Relaxed structures: F-43m ZnS(100) on R-3c LaAlO3(01-12)

2 cells of ZnS(100) on 1 of LaAlO3(01-12), with [001] along [01-1-1]; the film is strained by −0.4% and −0.6% in the plane and +0.7% along its normal. The learned potential PET-MAD placed the film on the substrate, for up to three pairs of terminations. DFT then relaxed up to 6 Å on each side of the interface, with the rest of the substrate held and the rest of the film rigid, and the same atoms of each slab alone.

The interface (10 Al, 10 La, 30 O, 14 S and 14 Zn atoms), relaxed in r2SCAN+rVV10:
78
Lattice="5.3394 0 0 0 5.3496 0 0 0 51.2" pbc="T T F"
O 5.307 0.325 6.748
La 5.307 2.429 7.021
O 1.272 3.896 8.541
O 3.967 3.921 8.532
Al 5.299 5.266 8.541
O 1.316 1.389 8.782
O 3.975 1.41 8.785
Al 2.634 2.71 8.866
La 2.624 0.03 10.481
O 5.309 5.194 10.512
La 5.296 2.684 10.606
O 2.642 2.849 10.634
O 3.899 1.262 12.354
O 1.229 1.413 12.354
Al 5.309 0 12.46
Al 2.639 2.675 12.46
O 4.049 3.937 12.566
O 1.38 4.087 12.566
La 2.644 0 14.35
O 5.314 0.15 14.35
O 2.644 2.524 14.35
La 5.314 2.675 14.35
O 1.239 3.937 16.133
O 3.909 4.087 16.133
Al 5.319 0 16.239
Al 2.649 2.675 16.239
O 1.39 1.262 16.346
O 4.06 1.413 16.346
La 2.654 0 18.129
La 5.324 2.675 18.129
O 2.654 2.825 18.129
O 5.324 5.199 18.129
O 3.919 1.262 19.912
O 1.249 1.413 19.912
Al 5.33 0.007 20.03
Al 2.659 2.674 19.999
O 4.066 3.949 20.138
O 1.397 4.094 20.14
O 2.646 2.501 21.85
La 0.007 2.681 21.883
O 0.007 0.169 21.966
La 2.666 5.338 21.996
Al 2.691 2.667 23.621
O 3.998 3.976 23.648
O 1.345 3.969 23.722
Al 5.315 0.034 23.893
O 4.041 1.463 23.942
O 1.354 1.423 23.964
La 0.105 2.77 25.503
O 5.22 5.08 25.703
Zn 3.954 0.018 27.061
S 2.274 4.129 27.819
S 5.006 1.678 28.163
Zn 1.066 0.191 29.292
Zn 3.564 2.969 29.403
S 2.298 1.56 30.713
S 4.998 4.277 30.685
Zn 3.667 0.249 32.05
Zn 0.964 2.921 32.044
S 4.987 1.584 33.397
S 2.317 4.258 33.397
Zn 0.982 0.246 34.748
Zn 3.652 2.921 34.748
S 2.317 1.584 36.1
S 4.987 4.258 36.1
Zn 3.652 0.246 37.451
Zn 0.982 2.921 37.451
S 4.987 1.584 38.803
S 2.317 4.258 38.803
Zn 0.981 0.245 40.132
Zn 3.651 2.921 40.152
S 2.305 1.573 41.499
S 4.994 4.269 41.5
Zn 3.646 0.242 42.862
Zn 0.977 2.917 42.86
S 4.836 1.727 44.259
S 2.471 4.095 44.261
Zn 0.989 0.239 44.468

The strained slab of F-43m ZnS(100) alone (14 S and 14 Zn atoms), relaxed in r2SCAN+rVV10:
28
Lattice="5.3394 0 0 0 5.3496 0 0 0 30.24" pbc="T T F"
Zn 3.662 0.258 6.752
S 5.151 1.748 6.958
S 2.174 4.116 6.96
Zn 0.99 0.256 8.354
Zn 3.66 2.93 8.354
S 2.34 1.58 9.719
S 4.987 4.276 9.719
Zn 3.663 0.253 11.079
Zn 0.994 2.928 11.057
S 4.999 1.59 12.416
S 2.33 4.264 12.416
Zn 0.995 0.252 13.768
Zn 3.664 2.927 13.768
S 2.33 1.59 15.119
S 4.999 4.264 15.119
Zn 3.664 0.252 16.471
Zn 0.995 2.927 16.471
S 4.999 1.59 17.822
S 2.33 4.264 17.822
Zn 0.993 0.252 19.151
Zn 3.664 2.927 19.171
S 2.318 1.579 20.519
S 5.007 4.276 20.52
Zn 3.658 0.249 21.881
Zn 0.99 2.923 21.88
S 4.849 1.733 23.279
S 2.483 4.101 23.281
Zn 1.001 0.246 23.488

The interface (10 Al, 10 La, 30 O, 14 S and 14 Zn atoms), relaxed in r2SCAN+rVV10:
78
Lattice="5.3394 0 0 0 5.3496 0 0 0 51.84" pbc="T T F"
O 5.307 0.325 6.608
La 5.307 2.429 6.881
O 1.272 3.896 8.401
O 3.967 3.921 8.392
Al 5.299 5.266 8.401
O 1.316 1.389 8.642
O 3.975 1.41 8.645
Al 2.634 2.71 8.726
La 2.624 0.03 10.341
O 5.309 5.194 10.372
La 5.296 2.684 10.466
O 2.642 2.849 10.494
O 3.899 1.262 12.214
O 1.229 1.413 12.214
Al 5.309 0 12.32
Al 2.639 2.675 12.32
O 4.049 3.937 12.426
O 1.38 4.087 12.426
La 2.644 0 14.21
O 5.314 0.15 14.21
O 2.644 2.524 14.21
La 5.314 2.675 14.21
O 1.239 3.937 15.993
O 3.909 4.087 15.993
Al 5.319 0 16.099
Al 2.649 2.675 16.099
O 1.39 1.262 16.206
O 4.06 1.413 16.206
La 2.654 0 17.989
La 5.324 2.675 17.989
O 2.654 2.825 17.989
O 5.324 5.199 17.989
O 3.919 1.262 19.772
O 1.249 1.413 19.772
Al 2.662 2.682 19.858
Al 5.326 5.342 19.881
O 4.066 3.942 19.953
O 1.399 4.091 19.987
O 2.683 2.566 21.727
La 5.339 2.667 21.712
O 5.304 0.099 21.793
La 2.675 5.34 21.857
Al 2.648 2.66 23.534
O 4.024 3.949 23.619
O 1.301 3.951 23.595
O 1.3 1.398 23.66
O 3.994 1.373 23.733
Al 0.012 5.347 23.726
La 5.266 2.622 25.279
O 0.102 0.052 25.679
S 2.57 3.013 26.352
Zn 1.509 5.011 26.805
Zn 3.383 2.017 28.169
S 2.268 0.26 28.924
S 5.184 3.106 28.85
Zn 3.746 4.301 30.221
Zn 0.952 1.685 30.27
S 5.004 0.318 31.607
S 2.365 2.995 31.594
Zn 3.685 1.659 32.95
Zn 1.016 4.333 32.95
S 2.35 0.321 34.301
S 5.02 2.996 34.301
Zn 1.016 1.659 35.653
Zn 3.685 4.333 35.653
S 5.02 0.321 37.004
S 2.35 2.996 37.004
Zn 3.685 1.659 38.356
Zn 1.016 4.333 38.356
S 2.35 0.321 39.691
S 5.02 2.996 39.719
Zn 1.03 1.639 41.054
Zn 3.665 4.35 41.055
S 5.021 0.318 42.417
S 2.349 2.993 42.416
Zn 3.999 1.968 43.688
Zn 0.7 4.013 43.691
S 5.013 2.995 45.302

The strained slab of F-43m ZnS(100) alone (14 S and 14 Zn atoms), relaxed in r2SCAN+rVV10:
28
Lattice="5.3394 0 0 0 5.3496 0 0 0 33.6" pbc="T T F"
S 2.362 2.988 7.132
Zn 3.379 1.976 8.757
Zn 1.353 4.007 8.758
S 2.367 0.315 10.036
S 5.036 2.99 10.038
Zn 1.014 1.634 11.399
Zn 3.718 4.344 11.399
S 2.367 2.988 12.737
S 5.037 0.313 12.759
Zn 3.702 1.65 14.096
Zn 1.032 4.325 14.096
S 2.367 0.313 15.448
S 5.037 2.987 15.448
Zn 1.032 1.65 16.799
Zn 3.702 4.325 16.799
S 5.037 0.313 18.151
S 2.367 2.987 18.151
Zn 3.702 1.65 19.502
Zn 1.032 4.325 19.502
S 2.367 0.312 20.837
S 5.037 2.988 20.865
Zn 1.047 1.631 22.2
Zn 3.682 4.341 22.201
S 5.037 0.309 23.563
S 2.365 2.985 23.562
Zn 4.016 1.959 24.834
Zn 0.716 4.004 24.838
S 5.03 2.986 26.448
